Relaxed surfaces of Sb2NaCuTa3Ir3SnGe (R3m)

Miller indices refer to the conventional cell with roughly a = 4.3 Å, c = 43.8 Å. A slab's termination, or an adsorbate's site, needn't be the most stable one. Unless it was free, the lattice is the bulk crystal's, which may come from another functional.

A (0001) slab (1 Cu, 1 Ge, 3 Ir, 1 Na, 2 Sb, 1 Sn and 3 Ta atoms), relaxed in r2SCAN with the first 3 atoms held:
12
Lattice="4.3021 0 0 -2.1511 3.7258 0 0 0 27.896" pbc="T T F"
Ta 0 0 13.088
Ir 0 2.484 13.921
Ge 2.151 1.242 14.787
Sb 0 0 7.511
Cu 0 2.484 7.967
Ta 2.151 1.242 9.388
Ir 0 0 10.332
Sn 0 2.484 11.266
Ta 0 2.484 16.536
Ir 2.151 1.242 17.263
Sb 0 0 18.465
Na 2.151 1.242 20.349
